Relaxed surfaces of MgSiO3 (R-3)

Miller indices refer to the conventional cell with roughly a = 4.8 Å, c = 13.7 Å. A slab's termination, or an adsorbate's site, needn't be the most stable one. Unless it was free, the lattice is the bulk crystal's, which may come from another functional.

A (11-26) slab (14 Mg, 42 O and 14 Si atoms), relaxed in r2SCAN:
70
Lattice="7.0907 0 0 -3.1563 7.5617 0 0 0 24.7516" pbc="T T F"
O -0.877 6.994 6.857
O 3.102 2.432 7.03
O 1.946 5.601 7.121
Mg 1.506 3.585 7.182
O 0.775 1.591 7.319
O -0.276 4.534 7.33
Mg 5.904 1.069 7.363
Si 2.487 0.983 7.451
Si 0.424 6.145 7.582
O 4.167 0.315 7.823
Mg 3.433 5.803 8.334
O 5.967 2.457 8.772
O 6.806 0.093 8.97
Si -0.681 4.165 8.982
O 4.824 4.764 9.031
O 2.186 1.061 9.164
Si 0.531 1.699 9.188
O 0.167 5.815 9.233
O 0.963 3.382 9.268
Mg 4.146 1.901 9.39
O 2.905 5.662 10.355
Mg -0.376 7.203 10.521
O 4.818 0.415 10.662
O 3.688 3.245 10.683
Si 3.305 7.327 10.701
O -0.914 4.191 10.798
Si 4.489 4.816 10.819
O 0.196 1.372 10.861
Mg 1.203 4.824 10.865
O -2.171 6.549 11.049
O 2.894 1.156 12.038
Mg -0.404 2.819 12.113
O 0.564 6.302 12.207
Si 3.319 2.864 12.31
O 1.653 3.476 12.289
Si 4.505 0.402 12.442
O 4.104 4.526 12.545
O 3.015 7.351 12.463
Mg 1.137 0.447 12.639
O 4.93 2.11 12.714
O -0.252 4.278 13.703
O 0.538 1.893 13.89
Si 0.179 6.012 13.933
Mg 3.465 6.004 13.886
O -1.509 6.636 13.954
O 4.136 0.02 14.068
O 3.006 2.851 14.089
Si 1.363 3.5 14.05
Mg 5.044 3.624 14.23
O 1.763 5.165 14.396
Mg 3.679 1.364 15.362
O 4.501 5.012 15.519
O 3.705 7.446 15.484
Si 0.202 1.567 15.564
O 5.638 2.205 15.588
O -0.157 6.064 15.72
O 1.018 3.173 15.781
Si -1.741 6.663 15.769
O 1.857 0.809 15.98
Mg 1.235 5.024 16.418
O 3.657 2.951 16.928
Si 4.244 4.682 17.169
Si 5.337 2.283 17.3
O -0.041 1.675 17.433
Mg 1.92 2.197 17.389
O -2.147 6.293 17.421
O 2.722 5.227 17.63
Mg 3.162 7.243 17.569
O 4.722 0.834 17.722
O -1.546 3.834 17.895

A (11-23) slab (20 Mg, 60 O and 20 Si atoms), relaxed in r2SCAN:
100
Lattice="8.194 0 0 -2.7313 10.2043 0 0 0 25.1301" pbc="T T F"
Mg 4.519 8.845 7.521
O 5.928 0.004 7.717
O 4.381 5.148 7.765
O 1.026 5.207 7.875
O -0.236 10.111 8.024
O 0.065 2.096 8.185
O -1.465 7.27 8.2
Mg 4.176 3.314 8.274
Mg 2.676 6.09 8.327
O -2.624 10.079 8.424
Si 1.459 1.076 8.515
Si 6.918 1.068 8.55
O -1.32 5.018 8.493
Si -0.055 6.258 8.521
Si 5.532 6.017 8.587
O 5.772 2.343 8.683
O 2.537 2.39 8.672
O 4.249 7.391 8.655
O 1.153 7.569 8.695
Mg 1.516 9.701 8.82
Mg 0.168 3.788 9.282
Mg -1.272 8.881 9.471
O 1.53 0.91 10.206
O 6.711 0.894 10.22
O 5.264 6.031 10.249
O 0.133 6.089 10.209
O 4.181 1.027 10.333
Si 5.529 2.265 10.44
O 4.135 3.337 10.399
O 2.754 6.216 10.36
Si 2.756 2.158 10.517
Si 4.078 7.442 10.479
O 2.7 8.521 10.471
Si 1.357 7.308 10.578
O 1.561 3.457 10.755
O 6.763 3.454 10.813
O 0.181 8.603 10.798
O 5.343 8.584 10.798
Mg 0.024 0.434 11.397
Mg -1.355 5.519 11.381
Mg 3.983 4.942 11.541
Mg 2.66 10.077 11.647
O 5.629 1.943 12.19
O 4.223 7.091 12.218
O 2.614 2.062 12.284
O 1.233 7.188 12.33
O 0.077 2.116 12.497
Si 1.361 3.413 12.467
O -1.323 7.225 12.494
Si -0.032 8.526 12.531
Si 6.86 3.156 12.599
O -0.042 4.457 12.636
O -1.443 9.566 12.633
Si 5.467 8.269 12.663
O 5.596 4.493 12.8
O 4.215 9.619 12.846
O 2.606 4.591 12.913
O 1.199 9.739 12.94
Mg 4.168 1.604 13.483
Mg 2.845 6.74 13.589
Mg 1.342 1.044 13.733
Mg -0.011 6.163 13.75
O 1.485 3.098 14.332
O 6.648 3.079 14.332
O 0.066 8.228 14.318
O 5.268 8.225 14.375
Si 5.472 4.374 14.552
Si 4.073 9.524 14.613
O 4.129 3.161 14.659
Si 2.75 4.24 14.651
O 2.693 8.345 14.731
Si 1.299 9.417 14.691
O 5.379 0.451 14.797
O 4.074 5.466 14.771
O 2.849 0.584 14.91
O 8.03 0.567 14.924
O 6.696 5.593 14.921
O 1.564 5.651 14.881
Mg -0.093 2.801 15.659
Mg -1.534 7.894 15.849
Mg 5.313 1.981 16.31
O 5.676 4.113 16.435
O 1.056 9.339 16.447
O 2.579 4.29 16.475
Si 1.296 5.665 16.544
O 4.291 9.292 16.458
Si -0.093 0.402 16.615
Si 2.642 0.41 16.58
Si -1.311 5.424 16.609
O -0.045 6.664 16.637
O 1.258 1.603 16.706
Mg 4.153 5.592 16.803
O 0.099 4.412 16.93
Mg 2.652 8.368 16.856
O -1.431 9.586 16.945
O 7.064 1.571 17.106
O 5.802 6.475 17.256
O 3.632 1.474 17.413
O 2.447 6.534 17.365
Mg 2.31 2.837 17.61
